Relaxed surfaces of GeTi3O8 (Cmmm)

Miller indices refer to the conventional cell with roughly a = 6.4 Å, b = 6.4 Å, c = 5.8 Å. A slab's termination, or an adsorbate's site, needn't be the most stable one. Unless it was free, the lattice is the bulk crystal's, which may come from another functional.

A (100) slab (4 Ge, 32 O and 12 Ti atoms), relaxed in r2SCAN+rVV10:
48
Lattice="5.8731 0 0 0 6.423 0 0 0 26.8956" pbc="T T F"
O 0 0 7.254
O 2.937 0 7.309
Ti 1.438 0 8.348
Ti 4.435 0 8.348
O 1.409 2.026 8.462
O 4.464 2.026 8.462
O 1.409 4.397 8.462
O 4.464 4.397 8.462
Ge 0 3.211 8.812
Ti 2.937 3.211 8.801
O 0 0 9.811
O 2.937 0 9.819
O 0 3.211 10.599
O 2.937 3.211 10.573
Ge 0 0 11.632
Ti 2.937 0 11.607
O 1.42 1.246 11.812
O 4.453 1.246 11.812
O 1.42 5.177 11.812
O 4.453 5.177 11.812
Ti 1.445 3.211 11.982
Ti 4.428 3.211 11.982
O 2.937 3.211 13.101
O 0 3.211 13.177
O 0 0 13.718
O 2.937 0 13.794
Ti 1.445 0 14.914
Ti 4.428 0 14.914
O 1.42 1.965 15.083
O 4.453 1.965 15.083
O 1.42 4.458 15.083
O 4.453 4.458 15.083
Ge 0 3.211 15.263
Ti 2.937 3.211 15.289
O 0 0 16.297
O 2.937 0 16.323
O 0 3.211 17.085
O 2.937 3.211 17.077
Ge 0 0 18.084
Ti 2.937 0 18.094
O 1.409 1.186 18.434
O 4.464 1.186 18.434
O 1.409 5.237 18.434
O 4.464 5.237 18.434
Ti 1.438 3.211 18.548
Ti 4.435 3.211 18.548
O 0 3.211 19.642
O 2.937 3.211 19.587

A (010) slab (4 Ge, 32 O and 12 Ti atoms), relaxed in r2SCAN+rVV10:
48
Lattice="5.8731 0 0 0 6.4105 0 0 0 26.815" pbc="T T F"
O 1.418 0 7.225
O 4.455 0 7.225
Ti 2.937 0 8.172
Ge 0 0 8.367
O 0 1.97 8.426
O 0 4.44 8.426
O 2.937 1.992 8.453
O 2.937 4.419 8.453
Ti 1.467 3.205 8.778
Ti 4.406 3.205 8.778
O 1.392 0 9.735
O 4.481 0 9.735
O 1.415 3.205 10.573
O 4.458 3.205 10.573
Ti 1.456 0 11.555
Ti 4.417 0 11.555
O 0 1.298 11.761
O 2.937 1.261 11.759
O 0 5.113 11.761
O 2.937 5.149 11.759
Ge 0 3.205 11.873
Ti 2.937 3.205 12.049
O 1.414 3.205 13.073
O 4.459 3.205 13.073
O 1.414 0 13.742
O 4.459 0 13.742
Ti 2.937 0 14.766
Ge 0 0 14.942
O 0 1.908 15.054
O 2.937 1.944 15.056
O 0 4.503 15.054
O 2.937 4.467 15.056
Ti 1.456 3.205 15.26
Ti 4.417 3.205 15.26
O 1.415 0 16.242
O 4.458 0 16.242
O 1.392 3.205 17.08
O 4.481 3.205 17.08
Ti 1.467 0 18.037
Ti 4.406 0 18.037
O 0 1.235 18.389
O 2.937 1.213 18.362
Ge 0 3.205 18.448
O 0 5.176 18.389
O 2.937 5.197 18.362
Ti 2.937 3.205 18.643
O 1.418 3.205 19.59
O 4.455 3.205 19.59

A (100) slab (6 Ge, 48 O and 18 Ti atoms), relaxed in r2SCAN+rVV10 with the first 24 atoms held:
72
Lattice="5.8731 0 0 0 6.423 0 0 0 33.3061" pbc="T T F"
O 0 0 13.761
O 2.937 0 13.799
Ti 1.456 0 15.05
Ti 4.417 0 15.05
O 1.424 1.971 15.05
O 4.449 1.971 15.05
Ge 0 3.211 15.05
Ti 2.937 3.211 15.05
O 1.424 4.452 15.05
O 4.449 4.452 15.05
O 0 0 16.34
O 2.937 0 16.302
O 0 3.211 16.966
O 2.937 3.211 17.005
Ge 0 0 18.256
Ti 2.937 0 18.256
O 1.424 1.24 18.256
O 4.449 1.24 18.256
Ti 1.456 3.211 18.256
Ti 4.417 3.211 18.256
O 1.424 5.183 18.256
O 4.449 5.183 18.256
O 0 3.211 19.546
O 2.937 3.211 19.507
O 0 0 7.347
O 2.937 0 7.391
Ti 1.442 0 8.441
Ti 4.432 0 8.441
O 1.409 2.03 8.466
O 4.464 2.03 8.466
O 1.409 4.393 8.466
O 4.464 4.393 8.466
Ge 0 3.211 8.782
Ti 2.937 3.211 8.774
O 0 0 9.906
O 2.937 0 9.897
O 0 3.211 10.576
O 2.937 3.211 10.558
Ti 2.937 0 11.726
Ge 0 0 11.765
O 1.424 1.264 11.845
O 4.45 1.264 11.845
O 1.424 5.159 11.845
O 4.45 5.159 11.845
Ti 1.446 3.211 11.913
Ti 4.427 3.211 11.913
O 0 3.211 13.139
O 2.937 3.211 13.076
O 0 0 20.168
O 2.937 0 20.23
Ti 1.446 0 21.393
Ti 4.427 0 21.393
O 1.424 1.947 21.462
O 4.45 1.947 21.462
Ge 0 3.211 21.541
O 1.424 4.476 21.462
O 4.45 4.476 21.462
Ti 2.937 3.211 21.581
O 0 0 22.73
O 2.937 0 22.748
O 0 3.211 23.4
O 2.937 3.211 23.409
Ge 0 0 24.524
Ti 2.937 0 24.533
O 1.409 1.182 24.84
O 4.464 1.182 24.84
O 1.409 5.241 24.84
O 4.464 5.241 24.84
Ti 1.442 3.211 24.865
Ti 4.432 3.211 24.865
O 2.937 3.211 25.915
O 0 3.211 25.959
